Trigonal Ga2AsPO6 from first principles

Ga2AsPO6 was modelled from ScAsO3 (R3m; itself a constructed crystal) by replacing 50% of the As by P in an ordered pattern, then replacing Sc by Ga.

We optimised the atoms and lattice with plane-wave HSE06 in VASP, keeping the symmetry. For comparison we relaxed it with r2SCAN (VASP).

Computing times, on virtual CPUs of a shared AMD EPYC server
Method | k-points | One run
HSE06 (VASP) | 3×3×3 | 3.9 min on 6 CPUs
r2SCAN (VASP) | 5×5×5 | 1.9 min on 1 CPU
r2SCAN+rVV10 (VASP) | 5×5×5 | 4.4 min on 1 CPU
LMBJ (VASP) | 5×5×5 | 3.4 min on 1 CPU
DD-RSH-CAM (VASP) | 3×3×3 | 3.2 min on 6 CPUs
HSE06+BSE (VASP) | 5×5×5 | 8 min on 16 CPUs
One run is the wall time to compute the 10-atom cell from scratch, at fixed geometry with those k-points, plus any analysis of its bands, orbitals and charges, which differs between methods. One run of DD-RSH-CAM (VASP) leaves out the run for its permittivity. Semilocal runs correct the energies, forces and stresses of HSE06 (VASP) for a coarse k-mesh, and a single run's time leaves them out. The time of a method with +BSE in its name includes its semilocal bands and screening, but not the run whose gap it borrows.

A machine-learned potential finds that this structure, once disturbed, distorts and gains at least 12 meV per atom. The formation energy's elemental references include orthorhombic P. The HSE06 k-mesh is coarse, which can put its gap about 0.05 eV off.

The crystal is trigonal (R3m). Its primitive cell in JSON:
{"lattice_angstrom": [[-5.4007, 0.0, 0.0], [2.7003, -4.6771, 0.0], [2.7003, -1.559, 4.9515]], "species": ["O", "O", "O", "O", "O", "O", "Ga", "Ga", "P", "As"], "fractional": [[0.2616, 0.7384, 0.3403], [0.7625, 0.2375, 0.8339], [0.2616, 0.183, 0.3403], [0.7625, 0.691, 0.8339], [0.817, 0.7384, 0.3403], [0.309, 0.2375, 0.8339], [0.9927, 0.0073, 0.9782], [0.503, 0.497, 0.509], [0.1729, 0.8271, 0.5187], [0.686, 0.314, 0.0579]]}

Property | HSE06 | r2SCAN
Band gap (eV) | 3.40 | 2.60
Formation energy (eV/atom) | −1.637 | −1.718
Volume per atom (Å³) | 12.51 | 12.46
Harmonic-mean electron mass (m_e) | n/a | 0.398

In HSE06 the gap is indirect; the valence edge is mainly O p and P p; the conduction edge is mainly Ga s. The hybrid DD-RSH-CAM in the program VASP disagrees on the band gap, giving 4.75 eV. LDA in the program GPAW disagrees on the band gap, giving 1.61 eV. Excitons were added by the Bethe-Salpeter equation (HSE06+BSE, in VASP), on r2SCAN bands moved rigidly to the gap of HSE06. The equation's k-mesh and limited bands can put its refractive index 5% off, or 10% near the absorption edge. HSE06's gap is often 1 to 3 eV too narrow in a wide-gap crystal, and about 1 eV in a thin film, which puts the excitons too low by as much, and an index up to 15% too high. In HSE06+BSE, the mean refractive index at 589 nm is 2.03.

At 0 K, the machine-learned potential MACE-MPA-0+D3(BJ) finds it unstable against strain.